Relaxed structures: I4/mmm La2BiO2(101) on Fd-3m YNi2(110)

5 cells of La2BiO2(101) on 4 of YNi2(110), with [15-1] along [1-1-1]; the film is strained by −1.0% and −3.4% in the plane and +2.6% along its normal. The learned potential PET-MAD placed the film on the substrate, for up to three pairs of terminations. DFT then relaxed up to 6 Å on each side of the interface, with the rest of the substrate held and the rest of the film rigid, and the same atoms of each slab alone.

The interface (15 Bi, 30 La, 80 Ni, 30 O and 40 Y atoms), relaxed in r2SCAN+rVV10:
195
Lattice="10.0423 7.101 0 -10.0423 7.101 0 0 0 38.4" pbc="T T F"
Y 0.008 1.999 7.479
Y -7.525 6.879 7.485
Y -2.504 6.879 7.485
Y 2.517 6.879 7.485
Y 7.538 6.879 7.485
Y -5.013 9.1 7.479
Y 0.008 9.1 7.479
Y 5.029 9.1 7.479
Ni -3.77 4.44 7.891
Ni -1.258 4.433 7.893
Ni 1.252 4.44 7.891
Ni 3.764 4.433 7.893
Ni 6.273 4.44 7.891
Ni -1.258 11.534 7.893
Ni 1.252 11.541 7.891
Ni 3.763 11.534 7.893
Ni -2.511 2.558 8.77
Ni 2.51 2.558 8.77
Ni -5.022 6.317 8.771
Ni 0 6.317 8.771
Ni 5.021 6.317 8.771
Ni -2.511 9.659 8.77
Ni 2.51 9.659 8.77
Ni -0.001 13.418 8.771
Ni -1.256 0.89 10.012
Ni 1.252 0.886 10.013
Ni -6.277 7.991 10.012
Ni -3.769 7.987 10.013
Ni -1.256 7.991 10.012
Ni 1.252 7.987 10.013
Ni 3.766 7.991 10.012
Ni 6.274 7.987 10.013
Y 0.003 3.53 10.155
Y -7.529 5.344 10.156
Y -2.507 5.344 10.156
Y 2.514 5.344 10.156
Y 7.535 5.344 10.156
Y -5.018 10.631 10.155
Y 0.003 10.632 10.155
Y 5.024 10.631 10.155
Ni -2.509 2.635 11.336
Ni 2.512 2.635 11.336
Ni -5.021 6.241 11.339
Ni 0.001 6.241 11.339
Ni 5.022 6.241 11.339
Ni -2.509 9.735 11.336
Ni 2.512 9.735 11.336
Ni 0.001 13.342 11.339
Y 0 1.775 12.589
Ni -6.276 4.438 12.589
Ni -3.766 4.438 12.589
Ni -1.255 4.438 12.589
Ni 1.255 4.438 12.589
Ni 3.766 4.438 12.589
Ni 6.276 4.438 12.589
Y -7.532 7.101 12.589
Y -2.511 7.101 12.589
Y 2.511 7.101 12.589
Y 7.532 7.101 12.589
Y -5.021 8.876 12.589
Y 0 8.876 12.589
Y 5.021 8.876 12.589
Ni -1.255 11.539 12.589
Ni 1.255 11.539 12.589
Ni -2.51 2.685 13.777
Ni 2.517 2.695 13.798
Ni 5.019 6.222 13.794
Ni -2.51 9.76 13.835
Ni 2.503 9.797 13.795
Ni 0.003 13.322 13.796
Ni -5.029 6.218 13.851
Ni 0.007 6.219 13.852
Ni -1.237 0.947 15.028
Ni 1.243 0.948 15.011
Ni -6.247 8.038 15.047
Ni 1.225 8.039 15.049
Ni 3.778 8.049 15.01
Ni 6.26 8.049 15.026
Y -5.086 3.598 15.086
Y 0.064 3.597 15.09
Y 5.01 3.568 15.083
Y -2.509 5.311 15.121
Ni -3.761 7.95 15.096
Ni -1.26 7.951 15.098
Y 0.012 10.67 15.086
Y 7.532 5.54 15.308
Y -7.537 5.592 15.423
Y 2.514 5.592 15.412
Ni -2.509 2.648 16.18
Ni 2.486 2.636 16.234
Ni 5.022 6.255 16.22
Ni 2.534 9.738 16.228
Ni -0.001 13.354 16.224
Ni -2.512 9.63 16.287
Ni -4.977 6.211 16.395
Ni -0.046 6.215 16.4
Ni -3.802 11.366 17.379
Ni -1.223 11.362 17.385
Ni 3.788 4.277 17.49
Ni 1.236 11.366 17.508
Y 0.036 1.645 17.623
Ni -6.196 4.44 17.573
Ni -3.775 4.412 17.578
Ni -1.245 4.41 17.588
Ni 1.18 4.439 17.563
Y 4.997 8.746 17.619
Y -2.513 6.955 17.747
Y -5.175 8.694 17.716
Y 0.146 8.703 17.723
Ni -2.507 2.24 18.404
Ni 5.077 6.047 18.515
Ni -0.059 13.144 18.517
Ni 2.535 2.537 18.616
Ni 2.511 9.597 18.593
Ni -2.525 9.871 18.722
Y 7.529 6.492 18.863
Y -7.692 6.496 18.999
Y 2.662 6.497 18.989
Ni -4.827 6.196 19.136
Ni -0.205 6.209 19.14
Bi 5.303 3.854 19.995
Bi -2.537 4.144 19.966
Bi -0.333 10.961 20.009
Bi 1.021 3.834 20.162
Bi 3.937 10.932 20.177
O -4.597 7.046 20.906
O -0.459 7.047 20.909
O -8.301 7.026 21.048
O 3.252 7.018 21.045
O 7.519 6.978 21.009
La -2.528 8.121 21.249
La -0.441 0.971 21.372
La 5.431 8.068 21.366
La -6.438 8.345 21.604
La 1.387 8.34 21.596
La -4.521 5.315 22.739
La -0.535 5.314 22.739
La 3.401 5.306 22.733
La -2.526 12.376 22.688
La 1.587 12.41 22.734
O 5.459 6.428 23.003
O -2.528 6.482 22.998
O -0.47 13.531 23.007
O -6.482 6.522 23.128
O 1.428 6.52 23.125
Bi -2.532 2.57 23.92
Bi 1.589 2.59 24.043
Bi -4.342 9.684 24.01
Bi -0.7 9.683 24.011
Bi 3.395 9.688 24.043
O 3.486 5.845 25.041
O 7.516 5.86 25.006
O 1.503 12.947 25.043
O -4.52 5.848 25.065
O -0.534 5.848 25.065
La 5.505 7.034 25.344
La 9.526 7.036 25.346
La -6.528 7.046 25.429
La -2.527 7.021 25.397
La 1.474 7.044 25.427
La -4.534 4.053 26.591
La -0.517 4.053 26.591
La 3.5 4.053 26.591
La -2.526 11.154 26.591
La 1.491 11.154 26.591
O -6.544 5.231 27
O -2.527 5.231 27
O 1.49 5.231 27
O 5.507 5.231 27
O -0.518 12.332 27
Bi 1.484 1.365 28.295
Bi -4.541 8.466 28.295
Bi -0.525 8.466 28.295
Bi 3.492 8.466 28.295
Bi 7.509 8.466 28.295
O -4.536 4.678 28.958
O -0.519 4.678 28.958
O 3.498 4.678 28.958
O -2.527 11.779 28.958
O 1.49 11.779 28.958
La -6.544 5.834 29.219
La -2.527 5.834 29.219
La 1.49 5.834 29.219
La 5.507 5.834 29.219
La -0.518 12.935 29.219
La -0.516 3.106 30.524
La 3.501 3.106 30.524
La -2.524 10.207 30.524
La 1.493 10.207 30.524
La 5.51 10.207 30.524
O -2.526 4.135 30.942
O 1.491 4.135 30.942
O 5.508 4.135 30.942
O -0.518 11.236 30.942
O 3.499 11.235 30.942

The strained slab of I4/mmm La2BiO2(101) alone (15 Bi, 30 La and 30 O atoms), relaxed in r2SCAN+rVV10:
75
Lattice="10.0423 7.101 0 -10.0423 7.101 0 0 0 24" pbc="T T F"
Bi -4.536 10.406 7.045
Bi -2.556 3.254 7.091
Bi 1.47 3.289 7.062
O 3.48 6.637 7.109
O 7.534 6.637 7.11
O -8.532 6.663 7.135
O -4.536 6.676 7.144
O -0.539 6.663 7.135
Bi -0.499 10.39 7.063
Bi 3.527 10.355 7.091
La 5.507 7.615 7.224
La -0.509 0.563 7.284
La -6.538 7.706 7.317
La -2.534 7.706 7.317
La 1.48 7.665 7.284
La -4.535 5.199 8.941
La -0.536 5.189 8.935
La 3.491 5.184 8.927
La -2.52 12.284 8.927
La 1.508 12.29 8.935
O 1.485 6.43 9.25
O 5.507 6.441 9.227
O -0.514 13.53 9.25
O -6.541 6.436 9.266
O -2.53 6.437 9.266
Bi 1.486 2.497 10.04
Bi -4.535 9.601 10.026
Bi -0.515 9.598 10.04
Bi -2.534 2.496 10.075
Bi 3.506 9.597 10.075
O 3.5 5.843 11.249
O 7.514 5.843 11.249
O -4.536 5.859 11.265
O -0.522 5.853 11.257
O 1.493 12.954 11.257
La -6.544 7.043 11.497
La -2.527 7.043 11.497
La 1.49 7.036 11.481
La 5.507 7.032 11.469
La 9.524 7.036 11.481
La -4.535 4.079 12.737
La -0.518 4.078 12.737
La 3.499 4.079 12.737
La -2.526 11.179 12.737
La 1.491 11.18 12.737
O -6.544 5.256 13.146
O -2.527 5.256 13.146
O 1.49 5.256 13.146
O 5.507 5.256 13.146
O -0.519 12.357 13.146
Bi 1.484 1.39 14.441
Bi -4.542 8.491 14.441
Bi -0.525 8.491 14.441
Bi 3.492 8.491 14.441
Bi 7.509 8.491 14.441
O -4.536 4.703 15.104
O -0.519 4.703 15.104
O 3.498 4.704 15.104
O -2.528 11.804 15.104
O 1.489 11.804 15.104
La -6.544 5.859 15.365
La -2.527 5.859 15.365
La 1.49 5.859 15.365
La 5.507 5.859 15.365
La -0.519 12.96 15.365
La -0.516 3.131 16.67
La 3.501 3.131 16.67
La -2.524 10.232 16.67
La 1.493 10.232 16.67
La 5.509 10.232 16.67
O -2.526 4.16 17.088
O 1.49 4.16 17.088
O 5.507 4.16 17.088
O -0.518 11.261 17.088
O 3.499 11.26 17.088

The interface (15 Bi, 30 La, 80 Ni, 30 O and 40 Y atoms), relaxed in r2SCAN+rVV10:
195
Lattice="10.0423 7.101 0 -10.0423 7.101 0 0 0 38.4" pbc="T T F"
Ni -2.504 2.671 7.139
Ni 2.517 2.671 7.139
Ni -2.504 9.772 7.139
Ni 2.517 9.772 7.139
Y 0.006 3.332 7.815
Y -5.016 10.433 7.815
Y 0.006 10.433 7.815
Y 5.027 10.433 7.815
Y -7.525 5.503 7.871
Y -2.504 5.503 7.871
Y 2.517 5.503 7.871
Y 7.539 5.503 7.871
Ni -1.252 0.885 8.304
Ni -8.791 7.984 8.304
Ni -6.273 7.986 8.304
Ni -3.77 7.984 8.304
Ni -1.251 7.986 8.304
Ni 1.251 7.984 8.304
Ni 3.77 7.986 8.304
Ni 6.272 7.984 8.304
Ni -5.02 6.11 9.241
Ni 0.001 6.11 9.241
Ni 5.022 6.11 9.241
Ni 0.001 13.211 9.241
Ni -2.51 2.714 9.408
Ni 2.511 2.714 9.408
Ni -2.51 9.815 9.408
Ni 2.511 9.815 9.408
Ni -6.276 4.448 10.526
Ni -3.769 4.45 10.525
Ni -1.254 4.448 10.526
Ni 1.252 4.45 10.525
Ni 3.767 4.448 10.526
Ni 6.273 4.45 10.525
Ni -1.254 11.549 10.526
Ni 1.252 11.551 10.525
Y 0.002 1.809 10.606
Y -7.529 7.068 10.595
Y -2.508 7.068 10.595
Y 2.513 7.068 10.595
Y 7.534 7.068 10.595
Y -5.019 8.91 10.606
Y 0.002 8.91 10.606
Y 5.024 8.91 10.606
Ni -5.02 6.202 11.814
Ni 0.001 6.202 11.814
Ni 5.022 6.202 11.814
Ni 0.001 13.303 11.814
Ni -2.51 2.682 11.856
Ni 2.511 2.682 11.856
Ni -2.51 9.783 11.856
Ni 2.511 9.783 11.856
Ni -1.255 0.888 13.073
Ni 1.255 0.888 13.073
Y -5.021 3.55 13.073
Y 0 3.55 13.073
Y 5.021 3.55 13.073
Y -7.532 5.326 13.073
Y -2.511 5.326 13.073
Y 2.511 5.326 13.073
Y 7.532 5.326 13.073
Ni -6.276 7.989 13.073
Ni -3.766 7.989 13.073
Ni -1.255 7.989 13.073
Ni 1.255 7.989 13.073
Ni 3.766 7.989 13.073
Ni 6.276 7.989 13.073
Y 0 10.651 13.073
Ni -2.532 2.664 14.332
Ni 2.533 2.664 14.332
Ni -5.026 6.246 14.32
Ni 0.001 6.195 14.296
Ni 5.027 6.247 14.32
Ni -2.509 9.774 14.308
Ni 2.51 9.774 14.308
Ni 0.001 13.322 14.324
Ni -6.307 4.486 15.534
Ni -3.779 4.491 15.545
Ni 3.781 4.491 15.543
Ni 6.309 4.487 15.534
Y -2.53 7.106 15.519
Y 2.53 7.105 15.523
Ni -1.257 11.586 15.55
Ni 1.259 11.586 15.55
Y 0.001 1.765 15.555
Ni -1.269 4.406 15.565
Ni 1.271 4.406 15.565
Y -7.494 7.143 15.57
Y 7.496 7.143 15.57
Y 0.002 9.077 15.763
Y -5.021 9.131 15.869
Y 5.023 9.13 15.869
Ni 0 6.102 16.7
Ni -5.118 6.214 16.756
Ni 5.121 6.215 16.756
Ni -2.499 9.729 16.751
Ni 2.502 9.73 16.752
Ni 0.001 13.317 16.777
Ni -2.482 2.698 16.875
Ni 2.484 2.697 16.874
Ni -1.274 7.707 17.828
Ni 1.274 7.703 17.834
Ni -1.245 0.954 17.983
Ni 1.248 0.955 17.984
Ni -3.733 7.811 17.965
Ni 3.736 7.807 17.971
Ni -6.398 8.005 18.009
Ni 6.402 8.005 18.008
Y -2.433 12.237 18.046
Y 2.439 12.241 18.048
Y 0.002 3.546 18.058
Y -2.881 5.144 18.117
Y 2.89 5.139 18.117
Ni -2.379 9.479 19.065
Ni 2.388 9.483 19.063
Y 0.005 9.966 19.32
Ni -2.336 2.698 19.421
Ni 2.344 2.697 19.422
Y -4.816 9.864 19.375
Y 4.826 9.867 19.372
Bi 0.003 13.579 19.786
Bi -5.348 6.529 19.909
Bi 5.359 6.53 19.91
Bi -1.709 7.134 20.379
Bi 1.752 7.139 20.385
O -2.01 2.952 21.288
O 2.027 2.953 21.289
O -4.305 10.22 21.463
O 4.321 10.221 21.462
O 0.008 10.349 21.468
La 0.009 4.072 21.68
La -2.147 11.314 21.83
La 2.163 11.315 21.829
La -3.789 4.32 22.056
La 3.806 4.321 22.059
La -8.035 8.274 22.999
La 8.053 8.275 22.999
La -4.067 8.417 23.047
La 4.084 8.418 23.047
La 0.009 8.522 23.052
O 0.009 2.351 23.274
O -6.115 9.518 23.43
O 6.133 9.518 23.43
O -2.077 9.6 23.376
O 2.095 9.601 23.377
Bi 0.009 12.767 24.299
Bi -5.872 5.687 24.362
Bi -1.762 5.684 24.36
Bi 1.777 5.683 24.361
Bi 5.89 5.687 24.363
O -1.98 1.767 25.323
O 1.997 1.767 25.324
O -4.024 8.924 25.363
O 4.042 8.925 25.364
O 0.009 8.982 25.379
La 0.008 2.936 25.679
La -3.974 2.983 25.746
La 3.991 2.983 25.746
La -2.017 10.138 25.736
La 2.034 10.138 25.737
La -8.024 7.116 26.915
La -4.007 7.116 26.915
La 0.009 7.116 26.915
La 4.026 7.116 26.915
La 8.043 7.116 26.915
O 0.008 1.193 27.323
O -6.017 8.294 27.323
O -2 8.294 27.323
O 2.017 8.294 27.323
O 6.034 8.294 27.323
Bi -6.023 4.428 28.618
Bi -2.006 4.428 28.618
Bi 2.011 4.428 28.618
Bi 6.028 4.428 28.618
Bi 0.002 11.529 28.618
O -8.026 7.741 29.281
O -4.009 7.741 29.281
O 0.008 7.741 29.281
O 4.025 7.741 29.281
O 8.042 7.741 29.281
La 0.008 1.796 29.542
La -6.017 8.897 29.542
La -2 8.897 29.542
La 2.017 8.897 29.542
La 6.034 8.897 29.542
La -8.023 6.169 30.847
La -4.006 6.169 30.847
La 0.011 6.169 30.847
La 4.028 6.169 30.847
La 8.045 6.169 30.847
O 0.009 0.097 31.265
O -6.016 7.197 31.265
O -1.999 7.197 31.265
O 2.018 7.197 31.265
O 6.034 7.197 31.265

The interface (15 Bi, 30 La, 80 Ni, 30 O and 40 Y atoms), relaxed in r2SCAN+rVV10:
195
Lattice="10.0423 7.101 0 -10.0423 7.101 0 0 0 38.4" pbc="T T F"
Ni -2.506 2.611 7.378
Ni 2.516 2.611 7.378
Ni -5.018 6.273 7.377
Ni 0.003 6.273 7.377
Ni 5.024 6.273 7.377
Ni -2.506 9.712 7.378
Ni 2.516 9.712 7.378
Ni 0.003 13.374 7.377
Y 0.004 3.391 8.008
Y -7.527 5.486 8.007
Y -2.505 5.486 8.007
Y 2.516 5.486 8.007
Y 7.537 5.486 8.007
Y -5.017 10.492 8.008
Y 0.004 10.492 8.008
Y 5.026 10.492 8.008
Ni -1.256 0.889 8.532
Ni 1.255 0.889 8.534
Ni -6.277 7.99 8.532
Ni -3.766 7.99 8.534
Ni -1.255 7.99 8.532
Ni 1.255 7.99 8.534
Ni 3.766 7.99 8.532
Ni 6.276 7.99 8.534
Ni -2.511 2.728 9.664
Ni 2.51 2.728 9.664
Ni -5.021 6.15 9.662
Ni 0 6.15 9.662
Ni 5.021 6.15 9.662
Ni -2.511 9.829 9.664
Ni 2.51 9.829 9.664
Ni 0 13.251 9.662
Y 0.001 1.818 10.847
Ni -6.279 4.438 10.837
Ni -3.767 4.44 10.836
Ni -1.257 4.438 10.837
Ni 1.255 4.44 10.836
Ni 3.764 4.438 10.837
Ni 6.276 4.44 10.836
Y -7.529 7.058 10.846
Y -2.508 7.058 10.846
Y 2.513 7.058 10.846
Y 7.534 7.058 10.846
Y -5.02 8.919 10.847
Y 0.001 8.919 10.847
Y 5.023 8.919 10.847
Ni -1.257 11.539 10.837
Ni 1.255 11.541 10.836
Ni -2.511 2.669 12.125
Ni 2.51 2.669 12.125
Ni -5.021 6.208 12.123
Ni 0 6.208 12.123
Ni 5.021 6.208 12.123
Ni -2.511 9.77 12.125
Ni 2.51 9.77 12.125
Ni 0 13.309 12.123
Ni -1.255 0.888 13.352
Ni 1.255 0.888 13.352
Y -5.021 3.55 13.352
Y 0 3.55 13.352
Y 5.021 3.55 13.352
Y -7.532 5.326 13.352
Y -2.511 5.326 13.352
Y 2.511 5.326 13.352
Y 7.532 5.326 13.352
Ni -6.276 7.989 13.352
Ni -3.766 7.989 13.352
Ni -1.255 7.989 13.352
Ni 1.255 7.989 13.352
Ni 3.766 7.989 13.352
Ni 6.276 7.989 13.352
Y 0 10.651 13.352
Ni -2.516 2.627 14.605
Ni 2.539 2.67 14.635
Ni -0.028 6.178 14.606
Ni 5.018 6.17 14.593
Ni -5.023 6.252 14.603
Ni 2.515 9.733 14.609
Ni -2.539 9.772 14.633
Ni 0.03 13.283 14.607
Y 0.051 1.672 15.711
Y 5.004 8.726 15.704
Y -0.04 8.77 15.697
Ni -3.738 4.446 15.784
Ni -1.294 4.409 15.831
Ni 1.244 4.426 15.843
Ni -1.253 11.54 15.83
Ni 1.301 11.516 15.838
Ni 3.744 11.546 15.807
Ni 3.751 4.497 15.918
Ni 6.295 4.506 15.916
Y 7.55 6.949 16.045
Y -7.401 7.037 15.966
Y -2.644 7.042 15.964
Y 2.492 6.916 16.078
Y -5.026 9.191 16.169
Ni -2.527 2.655 17.025
Ni 2.544 9.773 17.041
Ni 2.491 2.722 17.104
Ni -0.14 6.183 17.133
Ni 5.031 6.319 17.065
Ni -2.493 9.831 17.093
Ni 0.126 13.287 17.142
Ni -5.023 6.238 17.233
Y -4.966 3.558 17.934
Ni -1.089 1.021 18.142
Y 0.008 3.529 18.122
Ni 1.084 8.155 18.116
Y -0.042 10.65 18.092
Ni -8.755 7.946 18.263
Ni -6.236 8.02 18.332
Ni -3.833 8.045 18.323
Ni -1.295 7.954 18.262
Ni 3.74 7.927 18.424
Ni 6.285 7.908 18.418
Y -7.384 5.592 18.969
Y -2.673 5.678 18.994
Y 8.22 5.895 19.123
Y 4.95 4.722 19.157
Y 1.68 5.949 19.186
Bi 2.599 2.735 19.934
Bi -2.679 9.847 19.911
Bi -2.033 2.521 20.066
Bi 1.825 9.586 20.16
Bi 4.901 9.634 20.649
O -7.165 6.091 21.079
O -2.988 6.106 21.099
O 4.947 5.666 21.156
O -1.23 13.164 21.199
O 1.088 6.072 21.254
La -5.081 7.234 21.524
La -9.246 7.259 21.62
La -0.92 7.29 21.7
La 6.779 7.153 21.928
La 3.124 7.166 21.997
La 0.955 4.236 22.914
La -3.068 4.349 22.88
La -1.087 11.343 22.897
La 2.939 11.457 22.884
La 4.956 4.058 23
O -5.082 5.519 23.142
O 0.889 12.57 23.148
O -1.023 5.469 23.173
O 2.987 5.311 23.324
O 6.927 5.322 23.3
Bi -1.061 1.573 24.166
Bi -7.129 8.6 24.151
Bi -3.075 8.608 24.159
Bi 0.949 8.683 24.204
Bi 4.985 8.628 24.416
O -3.073 4.826 25.191
O 0.931 4.793 25.21
O -1.058 11.89 25.198
O 2.946 11.929 25.193
O 4.959 4.771 25.252
La -5.084 6.009 25.557
La -1.061 5.997 25.57
La 2.952 5.976 25.639
La 6.966 5.973 25.623
La 0.93 13.095 25.558
La -3.074 2.988 26.764
La 0.943 2.988 26.764
La -5.083 10.089 26.764
La -1.066 10.089 26.764
La 2.951 10.089 26.764
O -5.084 4.166 27.173
O -1.067 4.166 27.173
O 2.95 4.166 27.173
O -3.075 11.267 27.173
O 0.942 11.267 27.173
Bi -7.098 7.401 28.468
Bi -3.081 7.401 28.468
Bi 0.936 7.401 28.468
Bi 4.952 7.401 28.468
Bi 8.969 7.401 28.468
O -3.076 3.613 29.131
O 0.941 3.613 29.131
O 4.958 3.613 29.131
O -1.067 10.714 29.131
O 2.95 10.714 29.131
La -5.084 4.768 29.392
La -1.067 4.768 29.392
La 2.95 4.768 29.392
La -3.075 11.869 29.392
La 0.942 11.869 29.392
La 0.944 2.041 30.696
La -5.081 9.142 30.696
La -1.064 9.142 30.696
La 2.953 9.142 30.696
La 6.97 9.142 30.696
O -1.066 3.069 31.114
O 2.951 3.069 31.114
O -3.075 10.17 31.114
O 0.942 10.17 31.114
O 4.959 10.17 31.114
